Relaxed structures from a DFT study of these cases:
- an O vacancy with added H near the interface of amorphous SiO2 on amorphous InGaZnO4
- an O vacancy near the interface of amorphous SiO2 on amorphous InGaZnO4

They can include metastable forms and reference structures, such as a clean host or a free molecule. Learned potentials proposed many of the starting structures, and made any amorphous part.

A periodic cell (Ga20HIn20O149Si35Zn20, charge +3), relaxed in r2SCAN:
245
Lattice="11 0 0 0 11 0 0 0 26.3236" pbc="T T T"
O 6.798 4.59 0.038
O 4.662 10.348 0.002
O 7.429 9.981 0.105
Si 9.1 10.119 0.139
O 6.603 1.939 0.469
O 4.545 3.804 0.533
O 1.399 7.528 0.531
Zn 0.318 5.756 0.566
Ga 6.154 0.201 0.749
Zn 8.733 2.219 0.659
O 2.134 2.579 0.678
O 9.48 0.521 0.755
In 5.267 5.846 0.84
O 2.015 10.49 0.792
O 9.389 6.073 0.94
O 9.711 8.975 1.172
O 6.326 7.661 1.321
Ga 0.489 8.677 1.734
Zn 3.005 3.911 1.938
In 8.356 7.449 1.962
In 1.975 1.082 2.119
O 1.009 4.713 2.151
O 9.003 3.304 2.252
O 6.03 10.737 2.53
O 3.297 8.317 2.614
Zn 5.199 8.91 2.551
O 4.401 5.356 2.693
Ga 10.695 3.549 2.865
O 0.356 1.863 3.143
O 10.904 7.391 3.055
O 0.764 9.948 3.126
O 5.983 2.768 3.246
O 3.319 0.085 3.413
Zn 7.858 2.526 3.541
O 3.044 2.655 3.455
O 8.13 8.595 3.687
Ga 2.507 9.514 3.723
Ga 5.672 4.493 3.785
Zn 0.861 5.859 3.789
Zn 3.91 6.899 3.789
O 7.122 5.669 3.873
Zn 7.484 10.39 3.863
In 4.954 1.151 4.055
In 10.687 0.376 4.402
O 8.649 0.945 4.404
O 5.26 8.184 4.485
O 10.497 4.433 4.559
In 9.967 8.227 4.726
O 2.458 6.209 4.862
Ga 2.434 2.282 5.149
Zn 6.923 7.402 5.064
In 8.552 4.941 5.3
O 6.266 10.957 5.315
O 4.857 4.642 5.453
O 2.409 9.183 5.532
O 7.363 3.243 5.581
O 1.228 0.994 5.72
O 10.096 9.964 5.808
O 4.003 1.643 5.919
O 8.672 6.956 5.857
O 0.205 7.172 6.092
Zn 5.201 9.366 6.072
O 1.919 3.741 6.196
Ga 1.964 7.548 6.187
Ga 3.246 5.069 6.317
In 7.761 1.232 6.382
Zn 0.135 4.087 6.601
Ga 5.719 3.706 6.838
O 6.367 8.046 7.103
In 2.145 10.662 7.133
H 0.113 1.027 7.24
O 9.57 4.919 7.276
O 2.984 6.609 7.358
Ga 9.964 6.797 7.457
O 4.216 10.182 7.515
O 6.066 2.006 7.574
Ga 4.534 0.999 7.707
O 6.731 4.996 7.745
Zn 10.451 9.728 7.742
O 4.01 4.085 7.817
O 8.869 2.379 7.948
O 7.666 10.862 7.995
O 0.069 0.555 8.092
Ga 7.539 9.01 8.131
O 9.259 8.331 8.268
O 1.375 9.07 8.282
O 2.807 1.345 8.446
Zn 5.764 6.597 8.428
Ga 8.11 3.985 8.528
Ga 2.603 3.186 8.615
O 0.352 6.42 8.749
O 0.733 3.487 8.772
Zn 10.277 1.942 9.226
Ga 6.971 1.095 9.327
In 2.305 7.151 9.322
O 4.45 7.605 9.466
Ga 10.851 4.927 9.628
O 5.155 0.603 9.661
O 7.023 2.976 9.83
O 8.997 4.947 9.874
O 6.952 8.894 9.88
In 4.907 9.53 9.982
Zn 1.107 9.676 10.183
O 3.455 3.153 10.355
Zn 5.343 3.771 10.483
O 6.151 5.708 10.575
O 10.434 10.457 10.634
O 3.182 5.803 10.676
O 2.978 10.118 10.839
O 7.818 0.529 10.875
In 3.222 1.153 10.899
O 9.891 2.4 11.142
In 8.539 9.517 11.122
Ga 7.938 5.766 11.224
O 1.444 8.038 11.164
O 0.517 4.994 11.33
Ga 4.689 6.634 11.339
Zn 2.382 4.313 11.539
O 8.901 7.269 11.683
In 7.848 2.428 11.807
Ga 10.725 0.851 11.87
O 1.366 1.656 11.858
O 4.829 8.421 12.043
O 5.727 2.521 12.164
In 0.304 6.866 12.446
Zn 10.488 3.862 12.505
O 7.78 4.461 12.537
In 2.767 8.93 12.806
O 3.624 1.173 13
O 7.671 9.417 13.04
O 4.602 5.601 13.069
O 9.927 10.969 13.293
Si 5.15 1.542 13.409
O 5.941 0.123 13.463
O 2.425 4.175 13.473
O 2.272 6.866 13.453
Ga 5.811 9.127 13.548
O 10.249 5.499 13.631
Zn 8.558 7.764 13.634
O 10.459 8.362 13.659
O 1.376 10.199 13.714
O 8.243 2.02 13.949
O 10.823 2.61 13.923
In 6.12 4.223 13.914
Si 3.166 5.582 13.934
Zn 7.867 0.113 14.008
In 1.947 2.078 13.957
Si 10.853 9.865 14.114
O 6.582 7.611 14.394
O 4.119 9.223 14.494
O 5.256 2.518 14.662
Si 9.502 2.52 14.884
Si 9.787 5.433 15.183
O 9.12 3.988 15.444
O 8.667 6.624 15.401
O 3.473 5.633 15.505
O 6.437 5.21 15.611
Si 7.003 6.679 15.665
O 10.331 10.013 15.653
O 2.074 2.023 15.935
O 9.816 1.543 16.115
O 0.059 5.657 16.118
Si 4.072 9.723 16.068
O 5.393 10.654 16.176
O 7.888 10.869 16.329
O 2.742 10.532 16.463
Si 9.513 0.032 16.606
Si 3.588 5.118 17.046
Si 2.434 1.01 17.119
O 4.379 3.731 17.058
O 6.668 7.386 17.065
O 4.275 8.502 17.085
Si 6.497 0.227 17.192
O 6.287 1.811 17.408
O 2.082 4.966 17.639
Si 0.569 5.542 17.643
Si 5.269 7.511 17.891
O 3.753 1.415 17.989
Si 4.926 2.532 17.967
O 4.449 6.13 17.974
O 9.855 10.819 18.148
O 1.208 0.937 18.172
O 0.55 7.054 18.226
O 10.547 4.612 18.494
O 6.471 10.496 18.628
Si 10.859 0.769 19.029
O 10.022 2.14 19.251
O 5.73 8.088 19.335
O 5.29 3.102 19.444
O 2.562 8.177 19.56
Si 1.118 7.448 19.677
Si 10.271 3.645 19.766
Si 5.853 9.634 19.855
O 4.326 10.014 20.269
O 0.183 0.092 20.447
O 3.04 4.029 20.41
O 1.301 6.081 20.509
O 0.121 8.454 20.458
O 0.572 3.572 20.706
Si 4.617 3.888 20.674
O 9.05 4.206 20.712
Si 3.286 8.907 20.821
O 5.163 5.406 20.868
Si 1.707 4.633 21.066
O 6.721 9.855 21.19
Si 0.546 9.779 21.304
O 3.989 7.741 21.723
O 2.129 9.673 21.656
O 4.853 3.08 22.055
Si 4.931 6.473 22.058
Si 8.736 4.044 22.291
O 6.414 6.999 22.408
O 7.44 3.126 22.519
O 1.844 4.81 22.662
O 10.764 9.835 22.703
Si 6.692 10.431 22.72
O 6.01 0.894 22.824
Si 6.026 2.486 22.982
O 10.052 3.466 23.026
O 8.821 8.09 23
O 8.443 5.464 23.142
O 8.261 10.667 23.098
O 4.282 5.673 23.35
Si 7.728 6.956 23.294
Si 9.378 9.563 23.44
O 5.98 9.415 23.735
Si 2.835 5.122 23.874
O 5.73 2.914 24.528
Si 10.472 3.431 24.589
O 2.895 3.733 24.73
O 0.652 2.362 24.829
O 2.222 6.354 24.769
O 7.364 6.982 24.903
O 9.668 9.641 25.032
O 2.911 0.957 25.088
O 2.708 9.118 25.07
O 10.791 4.929 25.187
Si 2.184 2.412 25.378
O 9.046 3.145 25.358
In 8.596 5.273 25.552
In 5.962 8.556 25.551
Si 2.614 7.615 25.703
Si 3.051 10.517 25.866
Si 5.867 3.245 26.093
O 4.189 7.317 26.128

A periodic cell (Ga20HIn20O149Si35Zn20, charge +3), relaxed in r2SCAN:
245
Lattice="11 0 0 0 11 0 0 0 26.3236" pbc="T T T"
O 7.61 9.97 0.144
Si 9.287 10.072 0.14
O 6.726 1.95 0.452
O 1.437 7.539 0.493
Ga 6.306 0.2 0.59
O 9.719 0.508 0.637
O 4.637 3.804 0.567
Zn 0.392 5.735 0.569
Zn 8.85 2.171 0.699
O 2.23 2.593 0.671
In 5.326 5.853 0.814
O 2.586 10.583 0.848
O 9.482 5.973 1.007
O 6.552 7.508 1.099
O 9.872 8.947 1.209
Zn 3.051 3.952 1.949
In 8.46 7.449 1.926
Ga 0.635 8.55 1.885
Zn 4.093 9.69 1.935
In 2.001 1.119 2.129
O 1.008 4.719 2.232
O 5.723 10.724 2.272
O 8.961 3.12 2.389
O 4.374 5.491 2.679
O 2.862 8.386 2.721
Ga 10.651 3.575 2.899
O 0.388 1.897 3.101
O 6 2.96 3.117
O 0.806 10.071 3.055
O 10.919 7.375 3.165
O 3.382 0.025 3.453
O 3.108 2.637 3.453
Zn 7.762 2.332 3.668
Zn 3.902 7.096 3.731
O 8.109 8.533 3.672
Zn 6.711 9.835 3.74
Ga 5.62 4.595 3.788
In 4.992 1.319 3.851
Zn 0.92 5.869 3.909
O 7.076 5.718 3.977
Ga 2.36 9.623 4.014
In 10.81 0.411 4.415
O 5.266 8.423 4.502
O 6.908 0.608 4.574
O 10.425 4.357 4.657
In 9.884 8.179 4.796
O 2.514 6.299 4.9
O 9.374 1.761 5.106
Zn 6.827 7.366 5.107
Ga 2.584 2.283 5.21
H 9.831 2.624 5.153
In 8.451 4.942 5.411
O 4.804 4.641 5.464
O 1.508 0.848 5.559
O 7.215 3.254 5.677
O 2.545 9.119 5.734
O 10.464 9.888 5.742
O 4.276 1.775 5.854
O 8.597 6.98 5.949
O 0.167 7.004 6.099
O 1.972 3.717 6.27
Ga 3.226 5.149 6.262
Zn 4.663 8.891 6.288
In 7.769 1.303 6.484
Ga 1.8 7.632 6.577
Zn 0.147 4.14 6.689
Ga 5.651 3.623 6.816
O 6.178 7.833 7.098
O 9.482 4.873 7.327
O 7.98 10.441 7.297
In 1.804 10.639 7.28
O 3.017 6.541 7.434
Ga 9.946 6.758 7.536
Ga 4.443 0.94 7.617
Zn 9.877 10.021 7.64
O 4.228 10.128 7.64
O 6.059 1.833 7.713
O 6.647 4.944 7.758
O 4.05 3.989 7.937
Ga 7.442 8.833 7.991
O 2.724 1.327 8.17
O 8.665 2.302 8.222
O 1.51 8.744 8.195
O 9.197 8.247 8.336
O 0.132 0.17 8.489
Ga 2.462 3.1 8.508
Ga 8.002 4 8.633
Zn 5.736 6.555 8.566
O 0.59 3.372 8.687
O 0.388 6.24 8.724
Zn 10.245 1.741 9.219
In 2.312 7.008 9.439
Ga 6.578 1.443 9.55
O 4.358 7.62 9.541
Ga 10.806 4.798 9.657
O 6.822 9.115 9.698
O 4.9 0.683 9.774
O 6.682 3.269 9.941
Zn 4.888 4.128 9.933
In 4.724 9.587 9.883
O 8.974 4.891 9.954
Zn 0.886 9.619 10.026
O 3.162 3.035 10.279
O 6.268 6.047 10.523
O 3.484 5.56 10.601
O 7.719 0.684 10.726
O 2.78 10.111 10.788
O 10.329 10.332 10.919
In 3.113 1.121 11.046
In 8.375 9.599 11.011
O 1.37 7.972 11.101
O 9.85 2.362 11.223
O 0.561 4.97 11.314
Ga 7.951 5.807 11.278
Ga 4.762 6.711 11.414
Zn 2.396 4.275 11.572
O 8.956 7.289 11.69
In 7.799 2.543 11.857
Ga 10.656 0.812 12.014
O 1.29 1.642 12.017
O 4.762 8.51 12.052
O 5.731 2.434 12.302
In 0.171 6.892 12.416
Zn 10.608 3.791 12.536
O 7.676 4.538 12.583
In 2.695 8.939 12.787
O 7.604 9.466 12.927
O 3.6 1.089 13.097
O 4.589 5.688 13.1
O 2.223 6.86 13.395
Si 5.123 1.507 13.525
O 2.457 4.174 13.492
O 9.889 10.995 13.504
O 5.934 0.105 13.649
O 10.259 5.446 13.625
Zn 8.518 7.858 13.606
Ga 5.758 9.17 13.569
O 10.425 8.349 13.755
O 1.34 10.173 13.753
In 6.011 4.187 13.911
Si 3.139 5.62 13.941
Zn 7.879 0.123 14.041
O 8.23 2.061 13.984
O 10.833 2.622 14.03
In 1.95 2.078 14.062
Si 10.838 9.841 14.223
O 6.6 7.68 14.382
O 4.068 9.197 14.518
O 5.118 2.523 14.754
Si 9.482 2.532 14.946
Si 9.777 5.437 15.178
O 8.647 6.62 15.362
O 9.116 4.003 15.508
O 3.443 5.655 15.515
O 6.382 5.241 15.56
Si 6.992 6.689 15.628
O 10.396 9.986 15.786
O 2.053 2.038 16.032
O 0.041 5.7 16.124
Si 4.052 9.693 16.089
O 9.781 1.539 16.174
O 5.389 10.597 16.228
O 7.903 10.828 16.334
O 2.742 10.533 16.483
Si 9.519 0.021 16.666
O 6.659 7.388 17.035
O 4.378 3.73 17.079
Si 3.589 5.117 17.051
O 4.243 8.47 17.106
Si 6.514 0.2 17.194
Si 2.449 0.993 17.174
O 6.299 1.789 17.375
O 2.081 4.963 17.636
Si 0.578 5.564 17.639
Si 5.276 7.499 17.887
O 3.78 1.402 18.022
Si 4.952 2.52 17.958
O 4.461 6.115 17.988
O 1.24 0.869 18.237
O 0.606 7.072 18.237
O 9.835 10.825 18.218
O 10.564 4.639 18.508
O 6.543 10.5 18.643
Si 10.88 0.747 19.077
O 10.087 2.143 19.268
O 5.775 8.081 19.322
O 5.361 3.077 19.431
O 2.65 8.198 19.558
Si 1.212 7.455 19.675
Si 10.32 3.651 19.767
Si 5.941 9.619 19.857
O 4.429 10.02 20.301
O 3.1 3.957 20.404
O 0.204 0.083 20.504
O 1.436 6.083 20.488
O 0.223 8.444 20.487
O 0.615 3.609 20.717
Si 4.681 3.842 20.667
O 9.08 4.153 20.716
Si 3.381 8.91 20.824
O 5.2 5.369 20.863
Si 1.794 4.627 21.049
O 6.841 9.823 21.176
Si 0.641 9.773 21.33
O 4.086 7.735 21.719
O 2.231 9.688 21.658
O 4.934 3.025 22.045
Si 5.03 6.462 22.037
Si 8.804 3.99 22.296
O 6.535 6.953 22.338
O 7.505 3.09 22.58
O 1.958 4.817 22.644
Si 6.824 10.382 22.71
O 6.11 0.832 22.845
O 10.904 9.809 22.754
O 8.95 8.063 22.893
Si 6.087 2.43 22.994
O 10.115 3.408 23.043
O 8.565 5.431 23.09
O 8.389 10.631 23.106
Si 7.867 6.922 23.203
O 4.4 5.69 23.361
Si 9.495 9.507 23.431
O 6.15 9.324 23.709
Si 2.93 5.175 23.855
O 5.733 2.831 24.541
Si 10.555 3.439 24.597
O 2.319 6.435 24.705
O 0.754 2.389 24.827
O 2.974 3.819 24.766
O 7.546 6.959 24.814
O 3.002 1.032 24.986
O 2.72 9.186 25.03
O 9.76 9.499 25.032
O 10.886 4.952 25.161
Si 2.279 2.474 25.364
O 9.167 3.158 25.428
In 6.187 8.483 25.535
In 8.683 5.284 25.558
Si 2.661 7.673 25.678
Si 3.26 10.589 25.682
O 4.879 10.359 26.023
Si 5.944 3.243 26.082
O 4.2 7.429 26.229
O 6.85 4.599 26.259

A periodic cell (Ga20HIn20O149Si35Zn20, net moment 1 μB), relaxed in r2SCAN:
245
Lattice="11 0 0 0 11 0 0 0 26.3236" pbc="T T T"
Si 9.294 10.137 0.106
O 4.715 10.348 0.101
O 7.602 10.026 0.177
O 6.709 1.95 0.418
O 9.734 0.608 0.455
O 1.536 7.529 0.518
Zn 8.823 2.212 0.649
O 4.626 3.802 0.578
Zn 0.461 5.829 0.567
Ga 6.258 0.216 0.725
O 2.155 2.576 0.738
O 2.053 10.481 0.833
In 5.395 5.849 0.937
O 9.563 6.07 1.008
O 6.661 7.507 1.159
O 9.984 9.093 1.173
Ga 0.878 8.785 1.897
Zn 2.986 3.95 1.998
In 8.65 7.6 1.953
In 1.887 1.077 2.202
O 9.019 3.337 2.199
O 1.069 4.824 2.203
O 6.044 10.874 2.501
O 4.291 5.471 2.694
Zn 4.619 9.443 2.692
O 2.668 8.517 2.828
Ga 10.678 3.721 2.857
O 10.901 7.578 3.12
O 0.396 2.081 3.246
O 5.978 2.935 3.188
O 0.682 10.299 3.212
O 3.489 10.991 3.339
O 3.105 2.596 3.47
Zn 7.844 2.639 3.523
Zn 3.646 7.059 3.729
O 8.133 8.621 3.701
Ga 5.556 4.609 3.807
Zn 7.43 10.384 3.809
Zn 0.777 6.018 3.915
In 5.011 1.285 4.005
O 7.024 5.72 3.956
Ga 2.241 9.878 4.137
O 8.551 0.962 4.281
O 5.101 8.3 4.265
O 10.394 4.614 4.514
In 10.642 0.732 4.635
In 9.94 8.366 4.83
Zn 6.827 7.491 4.899
O 2.402 6.236 4.952
Ga 2.558 2.28 5.216
O 6.189 10.939 5.272
In 8.439 5.02 5.394
O 1.67 0.67 5.458
O 4.773 4.641 5.478
O 7.346 3.204 5.583
O 2.586 9.142 5.739
O 4.24 1.901 5.943
O 8.634 7.037 5.905
O 10.122 10.128 5.863
Zn 5.007 9.371 5.968
H 10.377 2.16 6.054
O 0.199 7.232 6.115
In 7.753 1.166 6.298
O 1.905 3.646 6.314
Ga 3.154 5.07 6.275
Zn 10.916 3.691 6.384
Ga 1.92 7.63 6.543
Ga 5.654 3.57 6.757
O 6.209 7.987 6.922
O 9.537 4.839 7.284
In 1.976 10.623 7.321
O 3.041 6.474 7.448
Ga 9.976 6.774 7.465
O 6.148 1.893 7.581
O 4.234 10.174 7.569
Ga 4.546 0.983 7.717
O 6.664 4.931 7.669
Zn 9.881 10.103 7.802
O 7.85 10.698 7.857
O 4.088 4.002 7.962
Ga 7.445 8.843 7.982
O 8.687 2.198 8.214
Zn 5.566 6.546 8.237
O 1.62 8.74 8.234
O 2.804 1.337 8.324
O 9.204 8.294 8.286
O 0.273 0.18 8.521
Ga 2.513 3.137 8.541
Ga 8.048 3.961 8.532
O 0.663 3.369 8.803
O 0.336 6.337 8.76
Zn 10.397 1.813 9.112
Ga 7.043 1.191 9.229
In 2.299 7.03 9.421
O 4.425 7.556 9.475
O 5.165 0.634 9.641
Ga 10.806 4.831 9.594
O 6.834 8.864 9.724
O 6.842 3.076 9.839
In 4.795 9.549 9.753
Zn 5.095 3.992 9.93
O 8.967 4.869 9.887
Zn 0.978 9.634 9.992
O 3.32 3.079 10.326
O 6.154 5.744 10.534
O 3.284 5.675 10.68
O 2.911 10.096 10.739
O 7.795 0.522 10.784
In 3.245 1.11 10.933
In 8.427 9.424 10.945
O 10.363 10.21 10.873
O 1.397 8.014 11.147
O 9.855 2.322 11.178
Ga 7.9 5.706 11.206
O 0.503 4.946 11.305
Ga 4.731 6.645 11.331
Zn 2.353 4.252 11.544
In 7.767 2.455 11.72
O 8.894 7.196 11.657
Ga 10.663 0.752 11.869
O 1.333 1.528 11.906
O 4.775 8.41 12.048
O 5.733 2.417 12.291
In 0.219 6.837 12.395
Zn 10.476 3.772 12.473
O 7.749 4.441 12.55
In 2.725 8.894 12.734
O 7.611 9.372 12.878
O 3.624 1.051 13.042
O 4.594 5.612 13.094
O 2.224 6.814 13.425
O 9.946 10.967 13.422
Si 5.136 1.46 13.502
O 2.446 4.12 13.48
Ga 5.776 9.102 13.523
O 5.945 0.049 13.607
O 10.255 5.42 13.621
Zn 8.517 7.763 13.569
O 10.408 8.303 13.693
Zn 7.919 0.094 13.751
In 6.037 4.125 13.843
O 1.373 10.09 13.774
In 1.927 2.009 13.941
O 8.236 1.998 13.928
Si 3.145 5.559 13.916
O 10.835 2.6 13.975
Si 10.845 9.791 14.16
O 6.624 7.643 14.41
O 4.099 9.163 14.509
O 5.163 2.458 14.746
Si 9.487 2.459 14.882
Si 9.776 5.363 15.161
O 8.659 6.549 15.389
O 9.118 3.924 15.478
O 6.389 5.176 15.518
O 3.433 5.613 15.507
Si 7.002 6.62 15.623
O 10.35 9.919 15.715
O 2.096 1.96 15.926
O 9.784 1.468 16.119
O 0.042 5.609 16.117
Si 4.074 9.652 16.072
O 5.384 10.582 16.254
O 7.896 10.759 16.438
O 2.752 10.464 16.497
Si 9.51 10.956 16.625
Si 3.589 5.081 17.03
Si 2.466 0.959 17.106
O 4.387 3.7 17.058
O 6.671 7.287 17.055
O 4.271 8.425 17.093
Si 6.512 0.165 17.229
O 6.312 1.76 17.408
O 2.088 4.919 17.644
Si 0.572 5.479 17.626
Si 4.951 2.493 17.94
Si 5.283 7.447 17.882
O 3.777 1.379 17.984
O 4.449 6.073 17.99
O 1.256 0.901 18.179
O 0.542 6.98 18.248
O 9.908 10.75 18.166
O 10.579 4.533 18.493
O 6.475 10.492 18.703
Si 10.914 0.698 19.023
O 10.077 2.061 19.266
O 5.761 8.042 19.323
O 5.322 3.062 19.421
O 2.572 8.085 19.568
Si 1.119 7.376 19.691
Si 10.336 3.564 19.765
Si 5.861 9.579 19.882
O 4.322 9.935 20.27
O 0.272 0.033 20.442
O 3.112 4.045 20.433
O 0.137 8.403 20.464
O 1.291 6.028 20.556
O 0.649 3.508 20.696
Si 4.69 3.847 20.667
O 9.101 4.093 20.695
Si 3.312 8.806 20.824
O 5.288 5.346 20.867
Si 1.756 4.589 21.094
O 6.688 9.778 21.248
Si 0.593 9.72 21.309
O 4.037 7.645 21.706
O 2.166 9.564 21.678
O 4.928 3.009 22.028
Si 5.016 6.406 22.059
Si 8.802 3.975 22.282
O 6.469 6.985 22.422
O 7.51 3.053 22.543
O 1.909 4.751 22.688
O 10.819 9.821 22.703
Si 6.734 10.377 22.773
O 6.053 0.843 22.872
O 8.891 8.06 22.853
Si 6.08 2.442 23.004
O 10.132 3.43 23.021
O 8.529 5.431 22.997
O 8.32 10.626 23.064
Si 7.845 6.898 23.222
O 4.368 5.579 23.323
Si 9.422 9.503 23.404
O 6.081 9.387 23.848
Si 2.913 5.096 23.893
O 5.743 2.901 24.525
Si 10.551 3.469 24.591
O 2.362 6.391 24.717
O 0.726 2.387 24.837
O 2.957 3.737 24.789
O 7.575 6.942 24.831
O 9.678 9.488 24.992
O 2.81 9.135 25.094
O 2.969 0.964 25.152
O 10.895 4.967 25.163
Si 2.235 2.418 25.444
O 9.126 3.206 25.359
In 8.698 5.304 25.663
Si 2.742 7.617 25.714
In 6.195 8.481 25.652
Si 3.12 10.518 25.924
Si 5.925 3.257 26.094
O 4.297 7.329 26.195
O 6.856 4.595 26.3

A periodic cell (Ga20HIn20O149Si35Zn20, charge +3), relaxed in r2SCAN:
245
Lattice="11 0 0 0 11 0 0 0 26.3236" pbc="T T T"
O 6.797 4.577 0.046
O 7.413 9.961 0.093
Si 9.082 10.071 0.157
O 6.6 1.923 0.458
O 4.54 3.79 0.516
O 1.379 7.517 0.535
Zn 8.748 2.172 0.615
O 2.12 2.566 0.648
Zn 0.316 5.727 0.56
Ga 6.144 0.185 0.732
O 9.467 0.47 0.784
In 5.253 5.833 0.826
O 2.025 10.494 0.771
O 9.386 6.04 0.944
O 9.664 8.917 1.192
O 6.313 7.64 1.323
Ga 0.437 8.618 1.757
Zn 3 3.895 1.913
In 8.321 7.365 2.007
In 1.978 1.066 2.093
O 1.024 4.692 2.137
O 9.019 3.263 2.203
Zn 5.184 8.899 2.548
O 6.013 10.729 2.515
O 3.286 8.31 2.609
O 4.406 5.344 2.685
Ga 10.696 3.533 2.845
O 10.874 7.338 3.074
O 0.739 9.91 3.116
O 0.384 1.856 3.155
O 5.997 2.771 3.247
O 3.288 0.063 3.421
O 3.081 2.615 3.404
Zn 7.864 2.492 3.478
O 8.101 8.559 3.707
Ga 2.482 9.491 3.727
Ga 5.69 4.499 3.775
O 7.157 5.663 3.845
Zn 0.856 5.81 3.806
Zn 3.908 6.889 3.771
Zn 7.461 10.36 3.855
In 4.93 1.152 4.015
In 10.677 0.36 4.39
O 8.632 0.93 4.378
O 10.482 4.427 4.513
O 5.251 8.173 4.485
In 9.937 8.182 4.736
O 2.448 6.245 4.848
Ga 2.397 2.265 5.087
Zn 6.903 7.371 5.087
In 8.582 4.903 5.292
O 6.23 10.954 5.289
O 4.885 4.69 5.445
O 2.373 9.194 5.547
O 7.349 3.239 5.609
O 1.189 1.005 5.726
O 10.049 9.945 5.773
O 3.97 1.642 5.877
O 8.652 6.91 5.891
O 1.904 3.785 6.008
Zn 5.166 9.366 6.065
O 0.177 7.203 6.151
Ga 1.948 7.545 6.186
In 7.728 1.215 6.348
Ga 3.236 5.059 6.282
Zn 0.204 4.021 6.747
Ga 5.74 3.733 6.831
O 6.326 8.026 7.1
In 2.078 10.695 7.148
O 9.572 4.852 7.287
H 10.897 1.079 7.418
O 2.921 6.568 7.367
Ga 9.927 6.755 7.491
O 4.18 10.19 7.521
Ga 4.47 1.018 7.636
O 6.018 1.999 7.571
Zn 10.477 9.621 7.652
O 4.018 4.077 7.774
O 6.753 4.983 7.778
O 7.581 10.841 7.944
O 8.802 2.266 8.017
Ga 7.503 9.001 8.113
O 10.978 0.466 8.163
O 9.218 8.321 8.277
O 1.365 9.077 8.307
O 2.79 1.368 8.445
Zn 5.76 6.58 8.442
Ga 8.145 3.943 8.535
Ga 2.656 3.215 8.663
O 0.87 3.655 8.67
O 0.263 6.46 8.835
Ga 6.861 1.154 9.237
In 2.253 7.136 9.326
Zn 9.683 1.227 9.486
O 4.413 7.598 9.456
Ga 10.862 4.882 9.643
O 5.118 0.607 9.698
O 6.988 2.997 9.844
O 9.004 4.903 9.901
O 6.913 8.903 9.868
In 4.852 9.536 9.915
Zn 1.085 9.709 10.192
O 3.488 3.166 10.389
Zn 5.35 3.816 10.504
O 7.973 0.582 10.635
O 6.142 5.74 10.571
O 3.16 5.814 10.694
O 10.438 10.548 10.707
O 2.953 10.137 10.847
In 3.247 1.163 10.937
In 8.525 9.492 11.082
Ga 7.936 5.764 11.212
O 1.416 8.062 11.173
O 9.866 2.379 11.259
Ga 4.671 6.661 11.329
O 0.518 4.976 11.351
Zn 2.375 4.311 11.559
O 8.898 7.274 11.668
In 7.83 2.43 11.81
O 1.412 1.716 11.923
Ga 10.78 0.914 12.038
O 4.816 8.44 12.037
O 5.736 2.474 12.163
In 0.302 6.861 12.445
Zn 10.471 3.859 12.527
O 7.739 4.475 12.536
In 2.763 8.942 12.802
O 3.642 1.147 13.048
O 7.672 9.44 12.987
O 4.608 5.628 13.073
Si 5.167 1.538 13.435
O 9.924 10.959 13.373
O 5.974 0.129 13.497
O 2.445 4.197 13.497
O 2.27 6.882 13.46
Ga 5.81 9.141 13.531
O 10.234 5.497 13.631
Zn 8.55 7.777 13.617
O 10.449 8.345 13.683
O 1.365 10.185 13.726
O 10.838 2.587 13.945
In 6.116 4.252 13.928
Si 3.177 5.611 13.944
O 8.245 2.021 13.963
In 2 2.128 14.008
Zn 7.892 0.099 14.054
Si 10.856 9.837 14.161
O 6.618 7.652 14.4
O 4.126 9.232 14.494
O 5.255 2.545 14.666
Si 9.507 2.511 14.9
Si 9.79 5.435 15.19
O 8.676 6.627 15.416
O 9.135 3.984 15.456
O 3.49 5.657 15.515
O 6.429 5.247 15.618
Si 7.017 6.707 15.675
O 10.35 9.981 15.707
O 2.067 2.046 15.983
O 9.818 1.528 16.128
O 0.073 5.664 16.11
Si 4.077 9.73 16.068
O 5.398 10.661 16.183
O 7.896 10.858 16.339
O 2.751 10.548 16.462
Si 9.522 0.019 16.633
Si 2.44 1.013 17.146
O 4.384 3.738 17.063
Si 3.601 5.131 17.053
O 6.675 7.417 17.07
O 4.274 8.509 17.087
Si 6.503 0.23 17.201
O 6.295 1.816 17.407
O 2.092 4.984 17.641
Si 0.579 5.557 17.639
Si 5.274 7.526 17.896
O 3.765 1.419 18.006
Si 4.936 2.539 17.973
O 4.466 6.138 17.982
O 1.219 0.914 18.202
O 0.557 7.07 18.219
O 9.851 10.822 18.178
O 10.553 4.626 18.485
O 6.475 10.506 18.638
Si 10.861 0.772 19.053
O 10.033 2.151 19.248
O 5.731 8.1 19.342
O 5.304 3.111 19.446
O 2.567 8.2 19.558
Si 1.127 7.464 19.671
Si 10.274 3.66 19.757
Si 5.86 9.643 19.868
O 4.336 10.025 20.288
O 3.043 4.024 20.404
O 0.171 0.104 20.478
O 1.32 6.092 20.492
O 0.127 8.463 20.458
O 0.573 3.59 20.698
Si 4.62 3.888 20.676
O 9.048 4.218 20.697
Si 3.289 8.918 20.828
O 5.157 5.408 20.875
Si 1.715 4.644 21.056
O 6.739 9.857 21.196
Si 0.545 9.782 21.32
O 3.985 7.744 21.724
O 2.131 9.681 21.663
O 4.851 3.073 22.053
Si 4.927 6.477 22.062
Si 8.732 4.043 22.275
O 6.412 7.001 22.405
O 7.439 3.12 22.493
O 1.846 4.827 22.65
O 10.766 9.818 22.721
Si 6.699 10.424 22.73
O 6.018 0.888 22.827
Si 6.03 2.481 22.974
O 10.051 3.462 23.003
O 8.82 8.077 23.008
O 8.435 5.454 23.136
O 8.266 10.653 23.124
Si 7.723 6.946 23.295
O 4.279 5.681 23.357
Si 9.38 9.545 23.459
O 5.975 9.405 23.733
Si 2.83 5.122 23.872
O 5.743 2.918 24.519
Si 10.467 3.418 24.565
O 2.891 3.722 24.708
O 0.648 2.348 24.797
O 2.211 6.34 24.78
O 7.353 6.962 24.902
O 2.911 0.948 25.054
O 2.694 9.105 25.06
O 9.67 9.607 25.053
O 10.781 4.911 25.177
O 9.04 3.121 25.328
Si 2.179 2.398 25.351
In 5.952 8.539 25.548
In 8.592 5.254 25.551
Si 2.597 7.609 25.709
Si 3.048 10.511 25.842
Si 5.869 3.234 26.088
O 4.174 7.312 26.131
O 4.659 10.338 26.298
